Relaxed structures from a DFT study of MgCp2 adsorbed on bare CoSi2(111), ending in a Si-Co-Si trilayer

They can include metastable forms and reference structures, such as a clean host or a free molecule. Learned potentials proposed many of the starting structures, and made any amorphous part.

A slab (C10Co27H10MgSi54), relaxed in r2SCAN+rVV10 with the first 27 atoms held:
102
Lattice="11.2586 0 0 -5.6293 9.7502 0 0 0 29" pbc="T T F"
Si 0 0 5
Si 3.753 0 5
Si 7.506 0 5
Si -1.876 3.25 5
Si 1.876 3.25 5
Si 5.629 3.25 5
Si -3.753 6.5 5
Si 0 6.5 5
Si 3.753 6.5 5
Co 0 2.167 5.766
Co 3.753 2.167 5.766
Co 7.506 2.167 5.766
Co -1.876 5.417 5.766
Co 1.876 5.417 5.766
Co 5.629 5.417 5.766
Co -3.753 8.667 5.766
Co 0 8.667 5.766
Co 3.753 8.667 5.766
Si 1.876 1.083 6.532
Si 5.629 1.083 6.532
Si 9.382 1.083 6.532
Si 0 4.333 6.532
Si 3.753 4.333 6.532
Si 7.506 4.333 6.532
Si -1.876 7.583 6.532
Si 1.876 7.583 6.532
Si 5.629 7.583 6.532
Si -0.004 2.156 8.033
Si 3.744 2.154 8.048
Si 7.531 2.16 8.046
Si -1.883 5.418 8.032
Si 1.886 5.419 8.04
Si 5.64 5.435 8.043
Si -3.769 8.649 8.031
Si 0.003 8.665 8.039
Si 3.76 8.666 8.031
Co 5.64 1.084 8.83
Co 0 4.334 8.826
Co 3.762 4.338 8.845
Co 7.516 4.332 8.843
Co -1.886 7.581 8.823
Co 1.892 7.581 8.835
Co 1.851 1.05 8.857
Co 9.412 1.067 8.885
Co 5.618 7.598 8.887
Si 1.875 3.244 9.537
Si -1.874 3.247 9.634
Si 5.641 3.25 9.623
Si 0.004 6.502 9.568
Si 7.501 6.497 9.637
Si -1.869 9.745 9.608
Si 1.884 9.746 9.617
Si 3.749 6.497 9.665
Si 5.63 9.734 9.727
Si 1.867 1.039 11.144
Si 5.656 1.079 11.114
Si 0.005 4.347 11.114
Si 7.526 4.33 11.131
Si 3.779 4.357 11.143
Si -1.877 7.57 11.098
Si 1.851 7.562 11.114
Si 9.403 1.066 11.179
Si 5.596 7.58 11.183
Co 1.905 3.231 11.791
Co -0.015 6.495 11.85
Co 3.772 -0.001 11.899
Co -1.858 3.246 11.941
Co 5.641 3.252 11.92
Co 7.483 6.5 11.934
Co 1.895 9.729 11.91
Co 3.708 6.5 12.02
Co -5.605 9.739 12.197
Si 0.04 2.25 12.487
Si 3.779 2.156 12.493
Si -3.63 8.624 12.538
Si 0 8.664 12.528
Si 7.496 2.168 12.558
Si -1.896 5.426 12.568
Si 1.83 5.371 12.607
Si 5.632 5.39 12.591
Si 3.717 8.652 12.628
H 0.166 0.236 13.889
C 4.91 9.279 14.213
H 0.489 4.425 14.35
Mg 3.722 6.523 14.537
H 9.034 1.117 14.74
C 1.365 4.988 14.675
H 6.246 7.55 14.801
H 2.846 3.332 15.015
C 9.578 0.241 15.06
C 5.409 8.186 15.061
H 0.431 6.964 15.194
C 2.479 4.305 15.307
C 1.197 6.232 15.406
C 2.994 5.117 16.299
C 4.759 8.249 16.277
C 3.844 9.353 16.265
C 2.179 6.318 16.367
H 3.825 4.877 16.95
H 2.31 7.127 17.07
H 4.949 7.599 17.123
H 3.183 9.632 17.073

A slab (C10Co27H10MgSi54), relaxed in r2SCAN+rVV10 with the first 27 atoms held:
102
Lattice="11.2586 0 0 -5.6293 9.7502 0 0 0 29" pbc="T T F"
Si 0 0 5
Si 3.753 0 5
Si 7.506 0 5
Si -1.876 3.25 5
Si 1.876 3.25 5
Si 5.629 3.25 5
Si -3.753 6.5 5
Si 0 6.5 5
Si 3.753 6.5 5
Co 0 2.167 5.766
Co 3.753 2.167 5.766
Co 7.506 2.167 5.766
Co -1.876 5.417 5.766
Co 1.876 5.417 5.766
Co 5.629 5.417 5.766
Co -3.753 8.667 5.766
Co 0 8.667 5.766
Co 3.753 8.667 5.766
Si 1.876 1.083 6.532
Si 5.629 1.083 6.532
Si 9.382 1.083 6.532
Si 0 4.333 6.532
Si 3.753 4.333 6.532
Si 7.506 4.333 6.532
Si -1.876 7.583 6.532
Si 1.876 7.583 6.532
Si 5.629 7.583 6.532
Si 0.019 2.178 8.046
Si 3.763 2.17 8.033
Si 7.503 2.16 8.04
Si -1.857 5.425 8.043
Si 1.886 5.413 8.036
Si 5.624 5.414 8.04
Si -3.731 8.672 8.046
Si 0.004 8.671 8.036
Si 3.733 8.651 8.042
Co 1.897 1.091 8.843
Co 5.631 1.085 8.844
Co 9.387 1.072 8.82
Co 3.758 4.328 8.844
Co 7.512 4.333 8.839
Co 5.625 7.587 8.82
Co 0.014 4.349 8.878
Co -1.852 7.581 8.877
Co 1.857 7.567 8.85
Si -1.872 3.244 9.545
Si -3.753 6.503 9.546
Si 0.014 0.004 9.591
Si 5.634 3.249 9.632
Si 3.75 6.498 9.611
Si 1.876 9.742 9.607
Si 3.765 0.003 9.65
Si 1.889 3.253 9.652
Si 0.003 6.497 9.711
Si 1.913 1.098 11.129
Si 5.642 1.094 11.133
Si 9.396 1.064 11.102
Si 3.775 4.327 11.135
Si 7.531 4.34 11.144
Si 1.869 7.57 11.143
Si 5.626 7.591 11.102
Si 0.039 4.368 11.19
Si -1.822 7.589 11.189
Co -1.845 3.232 11.8
Co -3.747 6.526 11.801
Co 0.018 0.003 11.881
Co 5.66 3.261 11.935
Co 3.755 6.506 11.898
Co 1.889 9.739 11.893
Co 3.781 0.016 11.957
Co 1.908 3.259 11.958
Co 0.026 6.511 12.09
Si 0.029 2.156 12.506
Si 7.53 2.151 12.511
Si 5.631 5.439 12.515
Si -3.745 8.692 12.505
Si 3.78 8.678 12.501
Si 3.778 2.179 12.614
Si -1.891 5.403 12.626
Si 1.908 5.409 12.63
Si 0.011 8.694 12.622
H 7.89 4.526 14.31
C -2.444 5.08 14.507
Mg 0.552 6.842 14.911
H -1.078 3.347 14.998
H -3.326 7.105 14.986
H 3.621 7.093 15.005
H 2.255 9.417 14.969
C -1.403 4.348 15.241
C -2.598 6.347 15.234
C 2.775 7.349 15.624
C 2.058 8.568 15.605
C -1.688 6.389 16.247
C -0.939 5.136 16.252
C 2.207 6.523 16.627
C 1.044 8.496 16.594
H 0.342 9.282 16.837
H 2.55 5.535 16.899
H -0.192 4.854 16.978
H -1.583 7.186 16.968
C 1.151 7.241 17.233
H 0.537 6.892 18.049

A slab (C10Co27H10MgSi54), relaxed in r2SCAN+rVV10 with the first 27 atoms held:
102
Lattice="11.2586 0 0 -5.6293 9.7502 0 0 0 29" pbc="T T F"
Si 0 0 5
Si 3.753 0 5
Si 7.506 0 5
Si -1.876 3.25 5
Si 1.876 3.25 5
Si 5.629 3.25 5
Si -3.753 6.5 5
Si 0 6.5 5
Si 3.753 6.5 5
Co 0 2.167 5.766
Co 3.753 2.167 5.766
Co 7.506 2.167 5.766
Co -1.876 5.417 5.766
Co 1.876 5.417 5.766
Co 5.629 5.417 5.766
Co -3.753 8.667 5.766
Co 0 8.667 5.766
Co 3.753 8.667 5.766
Si 1.876 1.083 6.532
Si 5.629 1.083 6.532
Si 9.382 1.083 6.532
Si 0 4.333 6.532
Si 3.753 4.333 6.532
Si 7.506 4.333 6.532
Si -1.876 7.583 6.532
Si 1.876 7.583 6.532
Si 5.629 7.583 6.532
Si 3.776 2.158 8.048
Si 7.504 2.16 8.034
Si -1.873 5.415 8.034
Si 1.882 5.437 8.042
Si 5.629 5.416 8.031
Si -3.745 8.655 8.04
Si 0.004 8.657 8.031
Si 3.743 8.652 8.037
Si -0.014 2.16 8.05
Co 1.884 1.078 8.828
Co 0.006 4.344 8.838
Co 3.759 4.335 8.835
Co 7.505 4.333 8.821
Co -1.859 7.573 8.842
Co 5.628 7.577 8.829
Co 5.657 1.06 8.878
Co 9.357 1.06 8.86
Co 1.867 7.599 8.894
Si -1.876 3.249 9.587
Si 1.881 3.248 9.61
Si 5.632 3.245 9.619
Si -3.749 6.497 9.614
Si 3.753 6.499 9.64
Si -1.87 9.74 9.615
Si 5.632 9.742 9.614
Si 0.002 6.499 9.683
Si 1.881 9.739 9.735
Si 1.898 1.068 11.117
Si 0.018 4.348 11.128
Si 3.768 4.33 11.124
Si 7.498 4.341 11.097
Si -1.897 7.55 11.119
Si 5.644 7.563 11.11
Si 5.646 1.051 11.176
Si 9.374 1.058 11.152
Si 1.848 7.585 11.195
Co 0.02 0 11.904
Co -1.856 3.248 11.861
Co 1.88 3.243 11.9
Co 5.63 3.236 11.912
Co 3.743 6.492 11.934
Co 7.494 6.481 11.917
Co -1.864 9.713 11.906
Co -0.023 6.494 12.047
Co 7.528 0.006 12.173
Si 0.018 2.161 12.529
Si 3.735 2.16 12.538
Si 7.534 2.276 12.52
Si -1.913 5.395 12.549
Si 3.868 8.624 12.543
Si 1.887 5.382 12.589
Si 5.62 5.407 12.6
Si -3.759 8.651 12.571
Si -0.043 8.64 12.686
H 7.654 0.208 13.869
C 1.085 9.315 14.18
H 5.357 1.298 14.703
Mg -0.078 6.173 14.698
H 2.337 7.527 14.804
H -1.825 3.521 14.919
C 5.868 0.411 15.047
C 1.574 8.245 15.079
C -1.319 4.24 15.543
H 0.726 3.376 15.73
H -2.911 5.749 15.948
C 0.025 4.16 15.975
C -1.893 5.414 16.091
C 1.06 8.469 16.326
C 0.217 9.633 16.299
C 0.281 5.278 16.808
C -0.907 6.056 16.877
H 5.288 0.268 17.14
H 1.266 7.876 17.205
H 1.211 5.479 17.32
H -1.049 6.962 17.447

A slab (C10Co27H10MgSi54), relaxed in r2SCAN+rVV10 with the first 27 atoms held:
102
Lattice="11.2586 0 0 -5.6293 9.7502 0 0 0 29" pbc="T T F"
Si 0 0 5
Si 3.753 0 5
Si 7.506 0 5
Si -1.876 3.25 5
Si 1.876 3.25 5
Si 5.629 3.25 5
Si -3.753 6.5 5
Si 0 6.5 5
Si 3.753 6.5 5
Co 0 2.167 5.766
Co 3.753 2.167 5.766
Co 7.506 2.167 5.766
Co -1.876 5.417 5.766
Co 1.876 5.417 5.766
Co 5.629 5.417 5.766
Co -3.753 8.667 5.766
Co 0 8.667 5.766
Co 3.753 8.667 5.766
Si 1.876 1.083 6.532
Si 5.629 1.083 6.532
Si 9.382 1.083 6.532
Si 0 4.333 6.532
Si 3.753 4.333 6.532
Si 7.506 4.333 6.532
Si -1.876 7.583 6.532
Si 1.876 7.583 6.532
Si 5.629 7.583 6.532
Si -0.003 2.159 8.04
Si 3.772 2.177 8.046
Si 7.516 2.169 8.033
Si -1.881 5.413 8.04
Si 1.896 5.424 8.043
Si 5.638 5.413 8.036
Si -3.773 8.651 8.042
Si 0.022 8.672 8.046
Si 3.757 8.671 8.036
Co 1.881 1.072 8.82
Co 5.65 1.091 8.843
Co 9.384 1.085 8.844
Co 0.006 4.333 8.839
Co 7.512 4.327 8.844
Co -1.88 7.587 8.82
Co 3.767 4.349 8.878
Co 1.902 7.581 8.878
Co 5.61 7.567 8.851
Si 1.881 3.243 9.546
Si 0 6.502 9.545
Si 3.767 0.004 9.591
Si -1.872 3.248 9.632
Si 7.503 6.498 9.609
Si 5.629 9.742 9.609
Si 7.518 0.003 9.651
Si 5.642 3.252 9.651
Si 3.756 6.497 9.711
Si 1.89 1.063 11.103
Si 5.666 1.097 11.129
Si 9.395 1.093 11.134
Si 0.025 4.339 11.144
Si 7.528 4.326 11.135
Si -1.879 7.591 11.102
Si 5.622 7.57 11.143
Si 3.792 4.367 11.189
Si 1.932 7.588 11.19
Co 1.908 3.232 11.802
Co 0.007 6.526 11.801
Co 3.771 0.003 11.881
Co -1.846 3.26 11.935
Co -3.75 6.506 11.896
Co -5.617 9.739 11.896
Co 7.535 0.015 11.958
Co 5.661 3.258 11.957
Co 3.779 6.509 12.091
Si 0.025 2.15 12.514
Si 3.782 2.155 12.506
Si -1.874 5.438 12.513
Si -3.725 8.678 12.501
Si 0.008 8.691 12.505
Si 7.531 2.178 12.614
Si 1.862 5.403 12.626
Si 5.662 5.408 12.627
Si 3.765 8.693 12.625
H 0.376 4.542 14.312
C 1.307 5.084 14.508
Mg 4.316 6.825 14.912
H 2.652 3.333 14.995
H -3.869 7.049 14.992
H 0.452 7.12 14.991
H -5.219 9.382 14.985
C 2.341 4.338 15.24
C 1.17 6.352 15.238
C 6.55 7.305 15.618
C 5.841 8.529 15.614
C 2.082 6.38 16.25
C 2.815 5.117 16.251
C 5.981 6.473 16.616
C 4.833 8.455 16.609
H 6.317 5.479 16.877
H 4.138 9.243 16.863
H 3.56 4.825 16.975
H 2.197 7.174 16.972
C 4.934 7.193 17.235
H 4.321 6.841 18.051

A slab (C10Co27H10MgSi54), relaxed in r2SCAN+rVV10 with the first 27 atoms held:
102
Lattice="11.2586 0 0 -5.6293 9.7502 0 0 0 29" pbc="T T F"
Si 0 0 5
Si 3.753 0 5
Si 7.506 0 5
Si -1.876 3.25 5
Si 1.876 3.25 5
Si 5.629 3.25 5
Si -3.753 6.5 5
Si 0 6.5 5
Si 3.753 6.5 5
Co 0 2.167 5.766
Co 3.753 2.167 5.766
Co 7.506 2.167 5.766
Co -1.876 5.417 5.766
Co 1.876 5.417 5.766
Co 5.629 5.417 5.766
Co -3.753 8.667 5.766
Co 0 8.667 5.766
Co 3.753 8.667 5.766
Si 1.876 1.083 6.532
Si 5.629 1.083 6.532
Si 9.382 1.083 6.532
Si 0 4.333 6.532
Si 3.753 4.333 6.532
Si 7.506 4.333 6.532
Si -1.876 7.583 6.532
Si 1.876 7.583 6.532
Si 5.629 7.583 6.532
Si 0.006 2.151 8.042
Si 3.759 2.165 8.039
Si 7.507 2.152 8.042
Si 1.895 5.419 8.042
Si 5.621 5.417 8.042
Si -3.759 8.674 8.042
Si 0.016 8.675 8.042
Si 3.751 8.662 8.031
Si -1.867 5.416 8.051
Co 1.883 1.083 8.849
Co 9.383 1.064 8.837
Co 0.015 4.326 8.842
Co 7.507 4.329 8.848
Co -1.87 7.592 8.84
Co 1.889 7.585 8.838
Co 5.617 7.587 8.836
Co 5.635 1.084 8.853
Co 3.761 4.328 8.853
Si 3.759 0.007 9.643
Si -1.87 3.238 9.565
Si 1.89 3.244 9.646
Si -3.756 6.505 9.557
Si 0.009 6.5 9.592
Si 3.752 6.495 9.647
Si -5.624 9.748 9.636
Si 1.878 9.744 9.649
Si 5.626 3.242 9.652
Si 1.889 1.082 11.139
Si 5.639 1.079 11.146
Si 9.385 1.053 11.127
Si 0.026 4.321 11.146
Si 3.763 4.326 11.146
Si -1.863 7.596 11.144
Si 1.893 7.582 11.129
Si 5.614 7.585 11.125
Si 7.504 4.318 11.158
Co 9.391 3.232 11.834
Co 7.504 6.5 11.825
Co 3.764 -0.001 11.947
Co 0.008 6.497 11.871
Co 5.628 9.74 11.934
Co 1.889 3.247 11.951
Co 5.639 3.245 11.961
Co 3.754 6.5 11.951
Co 1.884 9.737 11.954
Si 0.004 2.156 12.543
Si -1.862 5.417 12.53
Si -3.754 8.668 12.532
Si 3.755 2.162 12.611
Si 7.519 2.155 12.569
Si 1.873 5.419 12.576
Si 5.633 5.424 12.564
Si 0.005 8.652 12.579
Si 3.755 8.662 12.613
H 8.247 4.673 14.645
C -2.108 5.263 14.781
H -0.517 3.691 15.032
H -2.91 7.351 15.013
C -0.831 4.712 15.188
C -2.099 6.657 15.174
C -0.046 5.756 15.68
C -0.831 6.96 15.67
H 0.992 5.685 15.97
H -0.481 7.942 15.956
Mg -1.851 5.45 17.162
H 6.558 4.811 17.906
H 8.341 2.818 18.169
C 7.532 4.889 18.366
C 8.475 3.836 18.505
C -3.17 6.055 18.95
H -3.647 7.022 19.015
C -1.645 4.353 19.174
H -0.759 3.796 19.442
C -1.882 5.726 19.448
H -1.212 6.395 19.967

A slab (C10Co27H10MgSi54), relaxed in rev-vdW-DF2 with the first 27 atoms held:
102
Lattice="11.3464 0 0 -5.6732 9.8263 0 0 0 29.2262" pbc="T T F"
Si 0 0 5.039
Si 3.782 0 5.039
Si 7.564 0 5.039
Si -1.891 3.275 5.039
Si 1.891 3.275 5.039
Si 5.673 3.275 5.039
Si -3.782 6.551 5.039
Si 0 6.551 5.039
Si 3.782 6.551 5.039
Co 0 2.184 5.811
Co 3.782 2.184 5.811
Co 7.565 2.184 5.811
Co -1.891 5.459 5.811
Co 1.891 5.459 5.811
Co 5.673 5.459 5.811
Co -3.782 8.735 5.811
Co 0 8.735 5.811
Co 3.782 8.735 5.811
Si 1.891 1.091 6.583
Si 5.673 1.091 6.583
Si 9.455 1.091 6.583
Si 0 4.367 6.583
Si 3.782 4.367 6.583
Si 7.564 4.367 6.583
Si -1.891 7.642 6.583
Si 1.891 7.642 6.583
Si 5.673 7.642 6.583
Si -0.004 2.171 8.096
Si 3.773 2.172 8.111
Si 7.59 2.178 8.108
Si -1.9 5.464 8.094
Si 1.902 5.465 8.103
Si 5.685 5.481 8.106
Si -3.804 8.717 8.093
Si 0.001 8.737 8.101
Si 3.789 8.737 8.092
Co 1.865 1.056 8.93
Co 5.683 1.096 8.902
Co 0 4.369 8.894
Co 3.795 4.375 8.917
Co 7.575 4.368 8.915
Co -1.904 7.645 8.894
Co 1.906 7.644 8.904
Co 9.486 1.076 8.958
Co 5.658 7.659 8.966
Si 1.89 3.27 9.615
Si 0.002 6.555 9.644
Si 7.572 0 9.705
Si -1.889 3.273 9.716
Si 5.686 3.277 9.708
Si 7.559 6.551 9.723
Si -1.883 9.824 9.696
Si 3.775 6.55 9.755
Si 5.674 9.812 9.817
Si 1.879 1.05 11.238
Si 5.702 1.091 11.207
Si 0.003 4.383 11.199
Si 3.81 4.398 11.234
Si 7.586 4.367 11.223
Si -1.894 7.634 11.188
Si 1.86 7.627 11.199
Si 9.48 1.078 11.272
Si 5.633 7.645 11.285
Co 1.923 3.263 11.885
Co -0.018 6.549 11.942
Co 3.804 0.005 12.005
Co -1.874 3.275 12.041
Co 5.686 3.283 12.022
Co 7.536 6.554 12.037
Co 1.912 9.81 12.015
Co 3.726 6.558 12.134
Co -5.647 9.82 12.304
Si 3.807 2.18 12.628
Si 0.043 2.279 12.617
Si 7.552 2.188 12.693
Si 1.834 5.414 12.725
Si 5.673 5.434 12.72
Si -1.911 5.473 12.695
Si -3.654 8.695 12.669
Si 0.002 8.735 12.662
Si 3.741 8.731 12.758
H 0.187 0.236 14.018
C 4.958 9.371 14.341
H 0.461 4.444 14.476
Mg 3.759 6.58 14.653
C 1.331 5.018 14.823
H 9.143 1.168 14.865
H 6.281 7.621 14.934
C 9.681 0.279 15.189
H 2.833 3.373 15.183
C 5.441 8.268 15.192
H 0.385 7.01 15.291
C 2.46 4.358 15.454
C 1.162 6.283 15.516
C 2.987 5.207 16.421
C 4.8 8.354 16.42
C 3.902 9.476 16.406
C 2.166 6.409 16.463
H 3.828 4.985 17.078
H 2.297 7.245 17.145
H 3.248 9.775 17.223
H 4.986 7.704 17.276

A slab (C10Co27H10MgSi54), relaxed in vdW-DF2 with the first 27 atoms held:
102
Lattice="11.6053 0 0 -5.8027 10.0505 0 0 0 29.8932" pbc="T T F"
Si 0 0 5.154
Si 3.869 0 5.154
Si 7.737 0 5.154
Si -1.934 3.35 5.154
Si 1.934 3.35 5.154
Si 5.802 3.35 5.154
Si -3.869 6.7 5.154
Si 0 6.7 5.154
Si 3.869 6.7 5.154
Co 0 2.234 5.944
Co 3.869 2.234 5.944
Co 7.737 2.234 5.944
Co -1.934 5.584 5.944
Co 1.934 5.584 5.944
Co 5.802 5.584 5.944
Co -3.869 8.934 5.944
Co 0 8.934 5.944
Co 3.869 8.934 5.944
Si 1.934 1.116 6.733
Si 5.802 1.116 6.733
Si 9.671 1.116 6.733
Si 0 4.466 6.733
Si 3.869 4.466 6.733
Si 7.737 4.466 6.733
Si -1.934 7.817 6.733
Si 1.934 7.817 6.733
Si 5.802 7.817 6.733
Si 0.02 2.237 8.28
Si 7.724 2.237 8.28
Si 3.873 2.279 8.279
Si -1.93 5.561 8.274
Si 1.931 5.567 8.275
Si 5.815 5.567 8.275
Si -3.865 8.902 8.294
Si 0.006 8.902 8.294
Si 3.872 8.903 8.294
Co 1.967 1.119 9.088
Co 5.778 1.119 9.086
Co 9.674 1.116 9.099
Co 0.004 4.456 9.122
Co 3.874 4.506 9.135
Co 7.744 4.456 9.122
Co -1.929 7.782 9.126
Co 1.95 7.786 9.191
Co 5.797 7.787 9.19
Si 0.014 0.018 9.794
Si 7.729 0.018 9.795
Si -1.928 3.341 9.944
Si 1.949 3.347 9.935
Si 5.799 3.346 9.932
Si -1.929 10.023 9.913
Si 0 6.67 9.984
Si 7.749 6.671 9.982
Si 3.875 6.692 10.072
Si 1.971 1.095 11.454
Si 5.79 1.094 11.452
Si 9.682 1.069 11.497
Si -0.006 4.413 11.486
Si 7.766 4.413 11.487
Si 3.879 4.462 11.505
Si -1.923 7.743 11.495
Si 1.967 7.703 11.597
Si 5.79 7.704 11.595
Co -5.763 9.99 12.098
Co 1.914 9.987 12.1
Co 1.956 3.322 12.286
Co 5.8 3.321 12.281
Co 9.681 3.278 12.314
Co -1.923 10 12.269
Co 0.001 6.623 12.357
Co 7.753 6.623 12.354
Co 3.878 6.632 12.552
Si 0.034 2.182 12.945
Si 7.716 2.183 12.945
Si -3.837 8.88 12.944
Si 3.872 2.166 12.952
Si -0.02 8.879 12.95
Si 3.875 8.948 13.037
Si -1.931 5.516 13.077
Si 1.907 5.528 13.102
Si 5.842 5.527 13.1
H 9.662 0.638 14.773
C 3.88 9.608 14.947
Mg 3.882 5.841 15.324
H 1.687 9.292 15.486
H 6.09 9.368 15.452
H 5.156 2.99 15.616
H 2.459 3.077 15.686
C 2.719 9.087 15.725
C 5.069 9.128 15.707
C 3.133 3.711 16.24
C 4.554 3.665 16.202
C 4.651 8.354 16.75
C 3.181 8.329 16.762
C 5.054 4.659 17.097
C 2.748 4.733 17.16
H 6.095 4.852 17.312
H 1.735 4.991 17.432
H 2.572 7.841 17.508
H 5.288 7.882 17.482
C 3.936 5.306 17.698
H 3.981 6.072 18.455
